Relaxed structures: Pbam PbZrO3(001) on F-43m ScNiSb(100)

1 cell of PbZrO3(001) on 4 of ScNiSb(100), with [100] along [001]; the film is strained by +3.1% and +2.8% in the plane and −1.8% along its normal. The learned potential PET-MAD placed the film on the substrate, for up to three pairs of terminations. DFT then relaxed up to 6 Å on each side of the interface, with the rest of the substrate held and the rest of the film rigid, and the same atoms of each slab alone.

The strained slab of Pbam PbZrO3(001) alone (72 O, 24 Pb and 24 Zr atoms), relaxed in r2SCAN+rVV10:
120
Lattice="4.2891 4.2891 0 -8.5783 8.5783 0 0 0 35.84" pbc="T T F"
O 0.017 6.904 6.746
O -6.466 9.095 6.761
O -2.121 4.855 6.855
O -4.216 11.246 6.854
Zr 2.363 2.526 7.058
Zr -2.265 2.854 7.058
Zr -2.07 6.921 7.105
Zr -6.432 6.997 7.109
O -0.046 2.65 7.192
O 2.153 4.741 7.191
O -4.203 7.081 7.228
O -1.995 9.16 7.233
Pb -0.047 0.776 8.588
Pb 0.291 4.721 8.611
O 2.265 2.345 8.966
O -2.456 2.76 8.965
Pb -4.618 4.806 9.049
O -1.786 6.922 9.006
O -6.439 7.282 9.009
Pb -4.259 8.744 9.042
O -4.207 7.072 10.73
O -2.004 9.154 10.731
O -0.025 2.501 10.76
O 1.999 4.759 10.768
Zr -2.052 2.656 11.009
Zr 2.168 2.727 11.014
Zr -2.156 6.764 11.061
Zr -6.596 6.916 11.065
O -2.168 4.756 11.222
O -4.315 11.193 11.228
O 0 6.93 11.379
O -6.437 9.075 11.381
Pb 0.299 0.76 13.033
O -2.028 2.264 13.031
O 1.75 2.757 13.031
Pb 0.256 5.078 13.032
O -6.037 6.816 13.031
O -2.264 7.306 13.031
Pb -4.585 8.806 13.03
Pb -0.242 8.761 13.033
O -0.001 6.932 14.684
O -6.434 9.075 14.682
O -2.144 4.783 14.881
O -4.287 11.216 14.872
Zr -2.084 2.727 15.042
Zr 2.243 2.697 15.041
Zr -2.2 6.837 15.041
Zr -6.527 6.87 15.04
O -0.051 2.451 15.286
O 1.952 4.732 15.282
O -4.235 7.116 15.289
O -1.957 9.125 15.286
Pb 0.165 0.826 17.057
O 2.144 2.204 17.054
O -2.59 2.63 17.054
Pb -4.601 4.612 17.054
Pb 0.316 4.944 17.057
O -1.7 6.935 17.055
O -6.435 7.371 17.054
Pb -4.439 8.737 17.053
O -0.051 2.45 18.823
O 1.952 4.732 18.827
O -4.236 7.12 18.822
O -1.954 9.126 18.821
Zr -2.085 2.728 19.067
Zr 2.243 2.696 19.07
Zr -2.201 6.837 19.069
Zr -6.525 6.871 19.069
O -2.144 4.783 19.227
O -4.287 11.215 19.238
O 0 6.93 19.425
O -6.437 9.075 19.428
Pb 0.299 0.76 21.08
O -2.028 2.264 21.078
O 1.75 2.757 21.078
Pb 0.256 5.078 21.079
O -6.037 6.816 21.078
O -2.264 7.306 21.078
Pb -4.585 8.806 21.077
Pb -0.242 8.761 21.08
O -0.001 6.932 22.731
O -6.434 9.075 22.729
O -2.144 4.783 22.928
O -4.287 11.216 22.919
Zr -2.084 2.727 23.089
Zr 2.243 2.697 23.088
Zr -2.2 6.837 23.088
Zr -6.527 6.87 23.088
O -0.051 2.451 23.333
O 1.952 4.732 23.329
O -4.235 7.116 23.336
O -1.957 9.125 23.333
Pb 0.147 0.857 25.092
O 2.062 2.276 25.112
O -2.513 2.554 25.113
Pb 0.361 4.922 25.091
O -1.773 7.01 25.113
O -6.355 7.301 25.11
Pb -4.432 8.707 25.089
Pb -0.36 8.927 25.087
O -0.132 2.235 26.977
O 1.744 4.649 26.972
O -4.155 7.33 26.971
O -1.741 9.206 26.973
Zr 2.271 2.599 27.174
Zr -2.188 2.762 27.173
Zr -2.102 6.804 27.174
Zr -6.556 6.973 27.173
O -2.148 4.783 27.306
O -4.287 11.219 27.309
O 0 6.928 27.407
O -6.432 9.074 27.402
Pb 0.109 1.064 29.048
Pb 0.568 4.89 29.048
Pb -4.398 8.507 29.047
Pb -0.568 8.963 29.043
O -1.99 2.086 29.096
O 1.6 2.797 29.097
O -5.883 6.776 29.095
O -2.303 7.476 29.097

The interface (32 Ni, 72 O, 24 Pb, 32 Sb, 32 Sc and 24 Zr atoms), relaxed in r2SCAN+rVV10:
216
Lattice="4.2891 4.2891 0 -8.5783 8.5783 0 0 0 60.48" pbc="T T F"
Ni 0.002 6.431 6.603
Ni -4.287 10.72 6.603
Sb -0.002 0.063 7.717
Sb -0.002 4.222 7.722
Sb -4.291 4.352 7.717
Sb -4.291 8.511 7.722
Sc -2.136 2.144 7.847
Sc 2.133 2.144 7.847
Sc -6.425 6.433 7.847
Sc -2.156 6.433 7.847
Ni -2.144 4.288 9.333
Ni 2.146 4.287 9.333
Ni -6.433 8.577 9.333
Ni -2.143 8.576 9.333
Sb -2.142 2.142 10.834
Sb 2.139 2.143 10.834
Sc 0 4.291 10.802
Sb -6.431 6.431 10.834
Sb -2.15 6.433 10.834
Sc -4.289 8.58 10.802
Sc 0.001 8.575 10.802
Sc -4.288 12.865 10.802
Ni 0 2.145 12.319
Ni -4.289 6.434 12.319
Ni 0 6.434 12.319
Ni -4.289 10.723 12.319
Sb 0 0 13.836
Sc -2.145 2.145 13.836
Sc 2.145 2.145 13.836
Sb -4.289 4.289 13.836
Sb 0 4.289 13.836
Sc -6.434 6.434 13.836
Sc -2.145 6.434 13.836
Sb -4.289 8.578 13.836
Ni -2.145 4.289 15.352
Ni 2.145 4.289 15.352
Ni -6.434 8.578 15.352
Ni -2.145 8.578 15.352
Sc 0 0 16.869
Sb -2.145 2.145 16.869
Sb 2.145 2.145 16.869
Sc -4.289 4.289 16.869
Sc 0 4.289 16.869
Sb -6.434 6.434 16.869
Sb -2.145 6.434 16.869
Sc -4.289 8.578 16.869
Ni 0 2.145 18.385
Ni -4.289 6.434 18.385
Ni 0 6.434 18.385
Ni -4.289 10.723 18.385
Sb 0 0 19.901
Sc -2.145 2.145 19.901
Sc 2.145 2.145 19.901
Sb -4.289 4.289 19.901
Sb 0 4.289 19.901
Sc -6.434 6.434 19.901
Sc -2.145 6.434 19.901
Sb -4.289 8.578 19.901
Ni -2.145 4.289 21.418
Ni 2.145 4.289 21.418
Ni -6.434 8.578 21.418
Ni -2.145 8.578 21.418
Sc 0 0 22.934
Sb -2.145 2.145 22.934
Sb 2.145 2.145 22.934
Sc -4.289 4.289 22.934
Sc 0 4.289 22.934
Sb -6.434 6.434 22.934
Sb -2.145 6.434 22.934
Sc -4.289 8.578 22.934
Ni 0 2.145 24.451
Ni -4.289 6.434 24.451
Ni 0 6.434 24.451
Ni -4.289 10.723 24.451
Sc -6.429 6.432 25.924
Sc -2.159 6.448 25.916
Sc 2.147 6.423 25.925
Sc -6.428 10.697 25.923
Sb -0.004 4.29 25.971
Sb -4.288 8.586 26.039
Sb 0.001 8.563 26.007
Sb -4.291 12.851 26.019
Ni -2.142 4.253 27.478
Ni 2.129 4.268 27.477
Ni -6.464 8.566 27.49
Ni -2.108 8.566 27.473
Sb -6.277 6.424 28.836
Sb -2.298 6.435 28.828
Sb -2.058 2.085 28.895
Sb 2.079 2.121 28.862
Sc -0.053 4.384 29.024
Sc -0.019 8.294 29.281
Sc -4.236 12.608 29.316
Sc -4.261 8.965 30.151
Ni 0.017 2.242 30.329
Ni -4.264 6.458 30.352
O -0.009 7.612 31.373
O -4.21 11.905 31.414
O -5.742 9.077 31.575
O -1.733 4.845 31.741
O -2.76 9.126 31.661
Zr 2.22 2.757 31.791
Zr -2.183 2.889 31.793
Zr -6.504 6.915 31.751
Zr -1.974 6.924 31.764
O 2.024 4.8 32.126
O 0.066 2.549 32.164
O -4.282 6.725 32.2
Pb -0.212 0.495 33.633
Pb -4.475 8.828 33.684
O -2.556 2.73 33.781
Pb 0.29 4.92 33.849
O -1.839 6.805 33.763
O -6.604 7.264 33.756
O -5.981 10.99 33.754
Pb -4.096 5.009 33.988
O 2.188 4.777 35.414
O -4.228 6.905 35.436
O 0.05 2.65 35.549
O -2.02 9.11 35.639
Zr 2.15 2.592 35.775
Zr -2.01 2.676 35.783
Zr -6.467 6.891 35.787
Zr -2.048 7.06 35.785
O -2.308 4.737 35.938
O -6.238 9.118 36.044
O -0.009 6.757 36.077
O -4.206 11.348 36.093
Pb -0.108 0.171 37.795
O -2.103 2.217 37.796
O 2.186 3.095 37.796
Pb -3.931 4.956 37.799
Pb 0.207 5.127 37.799
O -5.947 6.947 37.796
O -2.548 6.932 37.796
Pb -4.559 8.914 37.795
O -2.295 4.744 39.568
O -0.008 6.751 39.565
O -6.201 9.138 39.563
O -4.193 11.422 39.564
Zr 2.095 2.594 39.811
Zr -2.003 2.708 39.811
Zr -6.448 6.85 39.811
Zr -2.043 7.029 39.809
O 0.045 2.649 39.98
O -2.102 9.085 39.969
O 2.184 4.798 40.169
O -4.246 6.943 40.167
O -2.497 2.769 41.82
Pb 4.036 4.53 41.819
Pb -3.99 5.09 41.821
Pb 0.341 5.061 41.822
O -1.986 6.565 41.82
O -6.511 7.319 41.82
Pb -4.489 8.773 41.822
O -5.994 11.118 41.82
O 2.187 4.798 43.471
O -4.247 6.944 43.473
O 0.044 2.65 43.66
O -2.102 9.084 43.669
Zr 2.094 2.594 43.829
Zr -2.004 2.71 43.829
Zr -6.447 6.849 43.83
Zr -2.042 7.028 43.831
O -2.295 4.744 44.071
O -0.008 6.753 44.075
O -6.203 9.137 44.075
O -4.193 11.418 44.078
Pb -0.108 0.171 45.842
O -2.103 2.217 45.843
O 2.186 3.095 45.843
Pb -3.931 4.956 45.846
Pb 0.207 5.127 45.846
O -5.947 6.947 45.843
O -2.548 6.932 45.843
Pb -4.559 8.914 45.843
O -2.295 4.744 47.615
O -0.008 6.751 47.612
O -6.201 9.138 47.61
O -4.193 11.422 47.611
Zr 2.095 2.594 47.858
Zr -2.003 2.708 47.858
Zr -6.448 6.85 47.858
Zr -2.043 7.029 47.856
O 0.045 2.649 48.027
O -2.102 9.085 48.016
O 2.184 4.798 48.217
O -4.246 6.943 48.214
O -2.47 2.77 49.874
Pb 4.001 4.526 49.857
Pb -3.975 5.119 49.853
Pb 0.368 5.067 49.856
O -1.987 6.575 49.873
O -6.509 7.308 49.873
Pb -4.514 8.753 49.856
O -6.019 11.114 49.874
O 2.184 4.794 51.422
O -4.249 6.941 51.425
O 0.042 2.649 51.85
Zr 2.128 2.574 51.912
Zr -2.046 2.732 51.911
Zr -6.471 6.887 51.913
Zr -2.025 6.998 51.912
O -2.105 9.086 51.856
O -2.401 4.75 52.148
O -0.004 6.641 52.149
O -6.092 9.131 52.15
O -4.201 11.535 52.154
O 2.127 3.336 53.827
O 2.243 6.253 53.824
O -5.707 6.884 53.828
O -2.789 6.994 53.826
Pb 3.938 4.631 53.864
Pb 0.43 4.959 53.857
Pb -4.091 5.185 53.853
Pb -4.405 8.694 53.856

The strained slab of Pbam PbZrO3(001) alone (72 O, 24 Pb and 24 Zr atoms), relaxed in r2SCAN+rVV10:
120
Lattice="4.2891 4.2891 0 -8.5783 8.5783 0 0 0 35.84" pbc="T T F"
O -2.152 4.774 6.745
O 0.028 6.883 6.746
O -0.035 2.474 6.94
O -6.411 9.01 6.925
O -2.273 8.998 6.936
O -4.313 11.204 6.921
Zr 2.036 2.658 7.037
Zr -2.218 2.784 7.034
Zr -6.378 6.777 7.034
Zr -1.961 6.815 7.032
O 2.176 4.729 7.072
O -4.309 6.919 7.068
Pb -0.024 0.399 8.294
Pb -4.349 9.005 8.292
O 2.187 2.53 8.949
O -6.509 6.929 8.947
O -2.382 2.729 8.966
O -2.023 6.653 8.966
Pb 0.345 4.961 9.259
Pb -4.066 5.081 9.259
O 2.154 4.809 10.722
O -4.231 6.897 10.723
O 0.069 2.793 10.925
O -1.958 9.1 10.935
Zr -1.921 2.638 11.023
Zr 2.193 2.593 11.014
Zr -6.436 6.936 11.009
Zr -2.109 7.107 11.022
O -2.415 4.681 11.148
O -0.068 6.626 11.151
O -6.28 9.113 11.285
O -4.209 11.33 11.291
Pb -0.107 0.165 13.025
O -2.102 2.211 13.026
O 2.186 3.089 13.027
Pb -3.93 4.951 13.029
Pb 0.207 5.122 13.029
O -5.946 6.942 13.027
O -2.547 6.926 13.027
Pb -4.558 8.908 13.026
O -2.294 4.739 14.799
O -0.008 6.746 14.796
O -6.2 9.132 14.793
O -4.193 11.416 14.794
Zr 2.096 2.589 15.041
Zr -2.003 2.703 15.042
Zr -6.447 6.844 15.041
Zr -2.042 7.024 15.039
O 0.045 2.644 15.21
O -2.101 9.079 15.199
O 2.184 4.792 15.4
O -4.246 6.937 15.398
Pb 4.037 4.524 17.05
O -1.985 6.56 17.05
O -6.51 7.313 17.05
O -2.497 2.764 17.05
Pb -3.99 5.085 17.051
Pb 0.342 5.056 17.052
Pb -4.489 8.767 17.052
O -5.994 11.112 17.051
O 2.188 4.793 18.701
O -4.247 6.939 18.703
O 0.045 2.645 18.891
O -2.101 9.079 18.9
Zr 2.094 2.588 19.06
Zr -2.004 2.704 19.06
Zr -6.447 6.844 19.061
Zr -2.042 7.023 19.061
O -2.295 4.739 19.301
O -0.008 6.747 19.305
O -6.203 9.132 19.306
O -4.192 11.412 19.308
Pb -0.107 0.165 21.072
O -2.102 2.211 21.073
O 2.186 3.089 21.074
Pb -3.93 4.951 21.076
Pb 0.207 5.122 21.076
O -5.946 6.942 21.074
O -2.547 6.926 21.074
Pb -4.558 8.908 21.073
O -2.294 4.739 22.846
O -0.008 6.746 22.843
O -6.2 9.132 22.84
O -4.193 11.416 22.841
Zr 2.096 2.589 23.089
Zr -2.003 2.703 23.089
Zr -6.447 6.844 23.088
Zr -2.042 7.024 23.086
O -2.101 9.079 23.246
O 0.045 2.644 23.257
O 2.184 4.792 23.447
O -4.246 6.937 23.445
O -2.469 2.765 25.104
Pb 4.001 4.521 25.087
Pb -3.974 5.113 25.084
Pb 0.369 5.061 25.087
O -1.987 6.57 25.104
O -6.509 7.303 25.104
Pb -4.514 8.747 25.087
O -6.019 11.109 25.105
O 2.185 4.789 26.653
O -4.248 6.935 26.655
O 0.043 2.644 27.08
Zr 2.128 2.568 27.142
Zr -2.045 2.727 27.142
Zr -6.471 6.881 27.144
Zr -2.024 6.993 27.142
O -2.105 9.081 27.087
O -2.401 4.745 27.378
O -0.003 6.636 27.38
O -6.091 9.126 27.381
O -4.2 11.53 27.384
O 2.127 3.331 29.058
Pb 3.938 4.625 29.095
Pb 0.431 4.954 29.087
Pb -4.091 5.18 29.084
O 2.244 6.248 29.055
O -5.707 6.878 29.058
O -2.789 6.988 29.056
Pb -4.405 8.689 29.087

The interface (32 Ni, 72 O, 24 Pb, 32 Sb, 32 Sc and 24 Zr atoms), relaxed in r2SCAN+rVV10:
216
Lattice="4.2891 4.2891 0 -8.5783 8.5783 0 0 0 60.48" pbc="T T F"
Ni 0.002 6.431 6.634
Ni -4.287 10.72 6.634
Sb -0.002 0.063 7.748
Sb -4.291 4.352 7.748
Sb -0.002 4.222 7.753
Sb -4.291 8.511 7.753
Sc -2.136 2.144 7.878
Sc 2.133 2.144 7.878
Sc -6.425 6.433 7.878
Sc -2.156 6.433 7.878
Ni -2.144 4.288 9.364
Ni 2.146 4.287 9.364
Ni -6.433 8.577 9.364
Ni -2.143 8.576 9.364
Sc 0 4.291 10.833
Sc -4.289 8.58 10.833
Sc 0.001 8.575 10.833
Sc -4.288 12.865 10.833
Sb -2.142 2.142 10.865
Sb 2.139 2.143 10.865
Sb -6.431 6.431 10.865
Sb -2.15 6.433 10.865
Ni 0 2.145 12.35
Ni -4.289 6.434 12.35
Ni 0 6.434 12.35
Ni -4.289 10.723 12.35
Sb 0 0 13.867
Sc -2.145 2.145 13.867
Sc 2.145 2.145 13.867
Sb -4.289 4.289 13.867
Sb 0 4.289 13.867
Sc -6.434 6.434 13.867
Sc -2.145 6.434 13.867
Sb -4.289 8.578 13.867
Ni -2.145 4.289 15.383
Ni 2.145 4.289 15.383
Ni -6.434 8.578 15.383
Ni -2.145 8.578 15.383
Sc 0 0 16.9
Sb -2.145 2.145 16.9
Sb 2.145 2.145 16.9
Sc -4.289 4.289 16.9
Sc 0 4.289 16.9
Sb -6.434 6.434 16.9
Sb -2.145 6.434 16.9
Sc -4.289 8.578 16.9
Ni 0 2.145 18.416
Ni -4.289 6.434 18.416
Ni 0 6.434 18.416
Ni -4.289 10.723 18.416
Sb 0 0 19.932
Sc -2.145 2.145 19.932
Sc 2.145 2.145 19.932
Sb -4.289 4.289 19.932
Sb 0 4.289 19.932
Sc -6.434 6.434 19.932
Sc -2.145 6.434 19.932
Sb -4.289 8.578 19.932
Ni -2.145 4.289 21.449
Ni 2.145 4.289 21.449
Ni -6.434 8.578 21.449
Ni -2.145 8.578 21.449
Sc 0 0 22.965
Sb -2.145 2.145 22.965
Sb 2.145 2.145 22.965
Sc -4.289 4.289 22.965
Sc 0 4.289 22.965
Sb -6.434 6.434 22.965
Sb -2.145 6.434 22.965
Sc -4.289 8.578 22.965
Ni 0 2.145 24.482
Ni -4.289 6.434 24.482
Ni 0 6.434 24.482
Ni -4.289 10.723 24.482
Sc 2.139 2.148 25.942
Sc -6.428 6.437 25.942
Sc -2.151 6.432 25.944
Sc -2.139 2.147 25.957
Sb -4.289 8.592 26.043
Sb 0.002 8.568 26.039
Sb -4.288 12.862 26.032
Sb -0.004 4.3 26.052
Ni -2.146 4.278 27.538
Ni 2.145 4.288 27.499
Ni -6.434 8.581 27.51
Ni -2.146 8.581 27.499
Sb -2.077 2.109 28.906
Sb 2.046 2.162 28.86
Sb -6.334 6.431 28.861
Sb -2.264 6.457 28.859
Sc 0.007 8.383 29.302
Sc -4.282 12.677 29.268
Sc -0.07 4.437 29.474
Sc -4.299 8.754 29.462
Ni 0.041 1.94 30.411
Ni -4.311 6.251 30.417
O 0.036 0.077 31.37
O -4.2 4.404 31.381
O -0.365 4.643 31.478
O -4.304 9.085 31.453
Pb 2.433 2.464 31.837
Pb -1.98 6.641 31.833
Pb -2.379 10.947 31.846
Pb -2.109 2.632 31.91
O 2.143 4.627 33.326
O -0.076 2.474 33.449
O -4.241 6.736 33.438
O -2.146 8.989 33.409
Zr 0.072 0.423 33.515
Zr -4.357 4.549 33.536
Zr -4.335 8.743 33.538
Zr 0.119 4.676 33.555
O -6.426 8.942 33.636
O -2.165 4.658 33.824
O 0.006 6.753 33.824
O -4.293 11.07 33.918
O -0.353 0.439 35.553
Pb -1.857 2.74 35.594
Pb 2.512 2.694 35.588
O 0.084 4.27 35.568
O -4.404 4.937 35.568
Pb -2.372 6.424 35.584
O -3.94 8.808 35.569
Pb -2.436 10.74 35.567
O -2.144 4.61 37.22
O -4.288 11.042 37.218
O 0.001 6.749 37.416
O -6.431 8.894 37.407
Zr 0.099 0.375 37.576
Zr -4.344 4.514 37.577
Zr 0.061 4.693 37.578
Zr -4.381 8.837 37.576
O -0.192 2.409 37.818
O 2.095 4.418 37.822
O -4.1 6.803 37.822
O -2.09 9.083 37.825
Pb -1.828 2.622 39.593
Pb 2.31 2.792 39.593
O -3.844 4.612 39.59
O -0.445 4.597 39.59
Pb -2.456 6.579 39.589
O -4.289 9.338 39.59
Pb -2.294 10.703 39.589
O -4.289 12.749 39.59
O -0.192 2.409 41.362
O 2.095 4.416 41.359
O -4.098 6.803 41.357
O -2.09 9.087 41.358
Zr 0.1 0.373 41.605
Zr -4.345 4.515 41.605
Zr 0.06 4.694 41.603
Zr -4.38 8.838 41.605
O 0.001 6.75 41.763
O -6.43 8.893 41.774
O -2.143 4.608 41.961
O -4.291 11.041 41.963
O -0.394 0.434 43.614
Pb 2.444 2.727 43.616
Pb -1.888 2.755 43.615
O 0.117 4.23 43.613
O -4.408 4.984 43.613
Pb -2.386 6.438 43.615
O -3.892 8.783 43.614
Pb -2.439 10.773 43.613
O -2.144 4.61 45.267
O -4.288 11.042 45.265
O 0.001 6.749 45.463
O -6.431 8.894 45.454
Zr 0.099 0.375 45.623
Zr -4.344 4.514 45.624
Zr 0.061 4.693 45.625
Zr -4.381 8.837 45.623
O -0.192 2.409 45.865
O 2.095 4.418 45.869
O -4.1 6.803 45.869
O -2.09 9.083 45.872
Pb -1.828 2.622 47.64
Pb 2.31 2.792 47.64
O -3.844 4.612 47.637
O -0.445 4.597 47.637
Pb -2.456 6.579 47.636
O -4.289 9.338 47.637
Pb -2.294 10.703 47.636
O -4.289 12.749 47.637
O -0.192 2.409 49.409
O 2.095 4.416 49.406
O -4.098 6.803 49.404
O -2.09 9.087 49.405
Zr 0.084 0.387 49.64
Zr -4.353 4.525 49.643
Zr 0.066 4.688 49.642
Zr -4.373 8.828 49.639
O 0.001 6.751 49.747
O -6.432 8.896 49.763
O -2.143 4.608 50.102
O -4.291 11.04 50.103
O -0.181 0.505 51.7
O 0.196 4.432 51.699
O -4.477 4.78 51.701
O -4.103 8.706 51.699
Pb 2.511 2.547 51.854
Pb -2.062 2.825 51.867
Pb -2.232 6.38 51.865
Pb -2.518 10.952 51.852
O -2.136 4.606 53.358
O -4.289 11.037 53.354
Zr 0.032 0.544 53.61
Zr -4.521 4.575 53.614
Zr 0.229 4.638 53.611
O 0.002 6.751 53.642
Zr -4.323 8.668 53.609
O -6.43 8.891 53.639
O -0.024 2.537 53.859
O 2.223 4.583 53.868
O -4.258 6.671 53.859
O -2.221 8.92 53.868

The strained slab of Pbam PbZrO3(001) alone (72 O, 24 Pb and 24 Zr atoms), relaxed in r2SCAN+rVV10:
120
Lattice="4.2891 4.2891 0 -8.5783 8.5783 0 0 0 35.84" pbc="T T F"
Pb 2.506 2.629 6.798
Pb -1.992 2.846 6.794
O -0.585 4.611 6.838
O -4.308 12.617 6.836
O -3.575 4.531 6.866
O -4.382 9.63 6.863
Pb -2.231 6.319 7.013
Pb -2.598 10.974 7.005
O -4.232 6.803 8.533
O -2.114 8.969 8.527
O -0.459 2.457 8.606
O 2.119 4.169 8.608
Zr 0.069 0.45 8.741
Zr -4.388 4.571 8.746
Zr 0.113 4.698 8.742
Zr -4.345 8.82 8.746
O 0.255 6.767 8.809
O -6.437 9.175 8.805
O -2.079 4.927 9.124
O -3.992 11.126 9.129
O -0.4 0.467 10.792
Pb -1.83 2.768 10.785
Pb 2.432 2.797 10.78
O 0.128 4.225 10.794
O -4.343 4.958 10.787
O -3.957 8.866 10.786
Pb -2.408 6.459 10.869
Pb -2.458 10.8 10.873
O -4.287 11.066 12.449
O -2.143 4.634 12.451
O 0.002 6.774 12.647
O -6.43 8.918 12.638
Zr 0.099 0.399 12.807
Zr -4.343 4.539 12.808
Zr 0.062 4.718 12.809
Zr -4.381 8.862 12.807
O -0.191 2.434 13.049
O 2.095 4.442 13.053
O -4.1 6.827 13.053
O -2.089 9.107 13.056
Pb -1.827 2.646 14.823
Pb 2.311 2.817 14.824
O -3.843 4.637 14.821
O -0.444 4.621 14.821
Pb -2.455 6.603 14.82
O -4.289 9.362 14.821
Pb -2.293 10.728 14.82
O -4.288 12.774 14.821
O -0.191 2.434 16.593
O 2.095 4.441 16.59
O -4.097 6.827 16.588
O -2.09 9.111 16.589
Zr 0.1 0.398 16.836
Zr -4.344 4.539 16.835
Zr 0.061 4.719 16.834
Zr -4.379 8.862 16.836
O 0.002 6.774 16.994
O -6.43 8.917 17.005
O -2.143 4.633 17.192
O -4.291 11.066 17.194
O -0.394 0.459 18.845
Pb -1.887 2.78 18.846
Pb 2.445 2.751 18.846
O 0.118 4.255 18.844
O -4.407 5.008 18.844
Pb -2.385 6.462 18.846
O -3.891 8.807 18.845
Pb -2.439 10.797 18.844
O -2.143 4.634 20.498
O -4.287 11.066 20.496
O 0.002 6.774 20.694
O -6.43 8.918 20.685
Zr 0.099 0.399 20.854
Zr -4.343 4.539 20.855
Zr 0.062 4.718 20.856
Zr -4.381 8.862 20.854
O -0.191 2.434 21.096
O 2.095 4.442 21.099
O -4.1 6.827 21.1
O -2.089 9.107 21.103
Pb -1.827 2.646 22.87
Pb 2.311 2.817 22.871
O -3.843 4.637 22.868
O -0.444 4.621 22.868
Pb -2.455 6.603 22.867
O -4.289 9.362 22.868
Pb -2.293 10.728 22.867
O -4.288 12.774 22.868
O -0.191 2.434 24.64
O 2.095 4.441 24.637
O -4.097 6.827 24.635
O -2.09 9.111 24.636
Zr 0.085 0.412 24.871
Zr -4.352 4.549 24.873
Zr 0.067 4.713 24.873
Zr -4.372 8.852 24.87
O 0.002 6.775 24.978
O -6.431 8.921 24.994
O -2.142 4.632 25.333
O -4.29 11.064 25.334
O -0.181 0.53 26.93
O 0.196 4.456 26.93
O -4.476 4.804 26.932
O -4.103 8.73 26.929
Pb 2.512 2.572 27.085
Pb -2.061 2.849 27.098
Pb -2.231 6.405 27.095
Pb -2.517 10.977 27.083
O -2.136 4.63 28.589
O -4.288 11.062 28.584
Zr 0.032 0.568 28.841
Zr -4.52 4.6 28.845
Zr 0.23 4.663 28.842
Zr -4.322 8.692 28.84
O 0.003 6.776 28.873
O -6.43 8.916 28.87
O -0.023 2.561 29.09
O 2.224 4.608 29.099
O -4.257 6.696 29.09
O -2.22 8.944 29.099
